Relaxed crystal structures

MgBe2H6 (Ibam), relaxed in r2SCAN:
{"group": "Ibam", "cell": {"a": 4.102, "b": 9.726, "c": 8.658}, "sites": [["Mg", "4a", 0, 0, 0.25], ["Be", "8j", 0.1837, 0.1766, 0], ["H", "8j", 0.1689, 0.8109, 0], ["H", "16k", 0.2267, 0.3959, 0.3652]]}

NaMgAlH6 (P321), relaxed in r2SCAN:
{"group": "P321", "cell": {"a": 8.311, "c": 4.532}, "sites": [["Mg", "3e", 0.3619, 0, 0], ["Na", "3f", 0.7108, 0, 0.5], ["Al", "1a", 0, 0, 0], ["Al", "2d", "1/3", "2/3", 0.5004], ["H", "6g", 0.5281, 0.7433, 0.2725], ["H", "6g", 0.4282, 0.5639, 0.7283], ["H", "6g", 0.2004, 0.0787, 0.2066]]}

CsMgAlH6 (Imma), relaxed in r2SCAN:
{"group": "Imma", "cell": {"a": 6.771, "b": 6.966, "c": 9.682}, "sites": [["Cs", "4e", 0, 0.25, 0.6161], ["Mg", "4a", 0, 0, 0], ["Al", "4c", 0.25, 0.25, 0.25], ["H", "4e", 0, 0.25, 0.9213], ["H", "4e", 0, 0.25, 0.3012], ["H", "16j", 0.2091, 0.074, 0.1288]]}

KMgH2(BH4) (Cmcm), relaxed in r2SCAN:
{"group": "Cmcm", "cell": {"a": 6.27, "b": 12.699, "c": 5.516}, "sites": [["K", "4c", 0, 0.3523, 0.25], ["Mg", "4a", 0, 0, 0], ["B", "4c", 0, 0.7841, 0.25], ["H", "8f", 0, 0.8381, 0.0646], ["H", "8g", 0.158, 0.7289, 0.25], ["H", "8g", 0.205, 0.0149, 0.25]]}

LiMg4Be6AlH24 (Cm), relaxed in r2SCAN:
{"group": "Cm", "cell": {"a": 11.07, "b": 8.936, "c": 8.365, "beta": 115.3}, "sites": [["Li", "2a", 0.2024, 0, 1.0122], ["Al", "2a", 0.3453, 0, 0.812], ["Mg", "4b", 0.0261, 0.2286, 0.0125], ["Mg", "4b", -0.0082, 0.2479, 0.5248], ["Be", "2a", 0.1535, 0, 0.4937], ["Be", "2a", 0.3044, 0, 0.351], ["Be", "2a", 0.8319, 0, -0.0031], ["Be", "2a", 0.8176, 0, 0.5021], ["Be", "2a", 0.6843, 0, 0.1734], ["Be", "2a", 0.6794, 0, 0.6697], ["H", "2a", 0.3574, 0, 1.0101], ["H", "2a", 0.183, 0, 0.6852], ["H", "2a", 0.2917, 0, 0.5184], ["H", "2a", 0.1745, 0, 0.2082], ["H", "2a", 0.8112, 0, 0.325], ["H", "2a", 0.8107, 0, 0.8136], ["H", "2a", 0.7067, 0, 0.0139], ["H", "2a", 0.6873, 0, 0.501], ["H", "4b", 0.1132, 0.1539, 0.8975], ["H", "4b", 0.4191, 0.1521, 0.7995], ["H", "4b", 0.0852, 0.1352, 0.4299], ["H", "4b", 0.3754, 0.1318, 0.3467], ["H", "4b", 0.9055, 0.1335, 0.073], ["H", "4b", 0.8877, 0.1301, 0.5875], ["H", "4b", 0.6099, 0.1288, 0.1763], ["H", "4b", 0.6122, 0.1298, 0.6825]]}

Rb9Mg3H14F (I4/mcm), relaxed in r2SCAN:
{"group": "I4/mcm", "cell": {"a": 7.83, "c": 36.71}, "sites": [["Rb", "4a", 0, 0, 0.25], ["Rb", "8f", 0, 0, 0.0799], ["Rb", "8h", 0.6839, 0.1839, 0], ["Rb", "16l", 0.6794, 0.1794, 0.334], ["Mg", "4b", 0, 0.5, 0.25], ["Mg", "8g", 0, 0.5, 0.0826], ["F", "4c", 0, 0, 0], ["H", "8f", 0, 0, 0.1657], ["H", "16l", 0.1311, 0.6311, 0.0518], ["H", "16l", 0.1315, 0.6315, 0.2808], ["H", "16l", 0.1321, 0.6321, 0.3872]]}

NaMgAlH6 (P-31c), relaxed in r2SCAN:
{"group": "P-31c", "cell": {"a": 4.865, "c": 9.578}, "sites": [["Na", "2b", 0, 0, 0], ["Mg", "2c", "1/3", "2/3", 0.25], ["Al", "2d", "2/3", "1/3", 0.25], ["H", "12i", 0.3814, 0.0287, 0.1469]]}

KMgAlH6 (P-31c), relaxed in r2SCANh:
{"group": "P-31c", "cell": {"a": 4.899, "c": 11.312}, "sites": [["K", "2b", 0, 0, 0], ["Mg", "2c", "1/3", "2/3", 0.25], ["Al", "2d", "2/3", "1/3", 0.25], ["H", "12i", 0.3902, 0.0283, 0.1614]]}

Na4Mg4GaAl3H24 (P-31c), relaxed in r2SCAN:
{"group": "P-31c", "cell": {"a": 9.73, "c": 9.606}, "sites": [["Na", "2b", 0, 0, 0], ["Na", "6g", 0.5, 0, 0], ["Mg", "2d", "2/3", "1/3", 0.25], ["Mg", "6h", 0.1667, 0.8333, 0.25], ["Ga", "2c", "1/3", "2/3", 0.25], ["Al", "6h", 0.8333, 0.1667, 0.25], ["H", "12i", 0.1906, 0.0149, 0.1471], ["H", "12i", 0.6894, 0.0136, 0.1479], ["H", "12i", 0.1899, 0.5139, 0.1454], ["H", "12i", 0.6914, 0.5144, 0.1467]]}

RbMgAlH6 (P3m1), relaxed in r2SCANh:
{"group": "P3m1", "cell": {"a": 6.036, "c": 5.005}, "sites": [["Rb", "1b", "1/3", "2/3", 0.81], ["Al", "1a", 0, 0, -0.0137], ["Mg", "1a", 0, 0, 0.4835], ["H", "3d", 0.1312, 0.8688, 0.2056], ["H", "3d", 0.87, 0.13, 0.7642]]}

Mg4Be3ZnH16 (Pm), relaxed in HSEsol:
{"group": "Pm", "cell": {"a": 8.905, "b": 5.516, "c": 4.424, "beta": 89.36}, "sites": [["Mg", "1a", 0.212, 0, 0.075], ["Mg", "1a", 0.7396, 0, 0.3853], ["Mg", "1b", 0.8066, 0.5, 0.8939], ["Mg", "1b", 0.2879, 0.5, 0.5727], ["Zn", "1a", 0.4329, 0, 0.6276], ["Be", "1a", 0.9329, 0, 0.8248], ["Be", "1b", 0.604, 0.5, 0.3429], ["Be", "1b", 0.09, 0.5, 0.1362], ["H", "1a", 0.0861, 0, 0.7434], ["H", "1a", 0.6058, 0, 0.7173], ["H", "1b", 0.9373, 0.5, 0.222], ["H", "1b", 0.4473, 0.5, 0.2885], ["H", "1a", 0.3987, 0, 0.2737], ["H", "1a", 0.9146, 0, 0.1413], ["H", "1b", 0.637, 0.5, 0.6524], ["H", "1b", 0.1072, 0.5, 0.8196], ["H", "2c", 0.1623, 0.2977, 0.2847], ["H", "2c", 0.675, 0.2958, 0.1857], ["H", "2c", 0.8631, 0.204, 0.6801], ["H", "2c", 0.3444, 0.225, 0.8053]]}

Mg3Be4CdH16 (P-4), relaxed in r2SCAN:
{"group": "P-4", "cell": {"a": 6.323, "c": 6.453}, "sites": [["Cd", "1a", 0, 0, 0], ["Mg", "1c", 0.5, 0.5, 0], ["Mg", "2g", 0, 0.5, 0.569], ["Be", "4h", 0.2411, 0.2713, 0.2502], ["H", "4h", 0.2321, 0.0522, 0.1719], ["H", "4h", 0.7686, 0.5726, 0.0958], ["H", "4h", 0.7161, 0.0788, 0.6015], ["H", "4h", 0.2732, 0.5496, 0.6691]]}
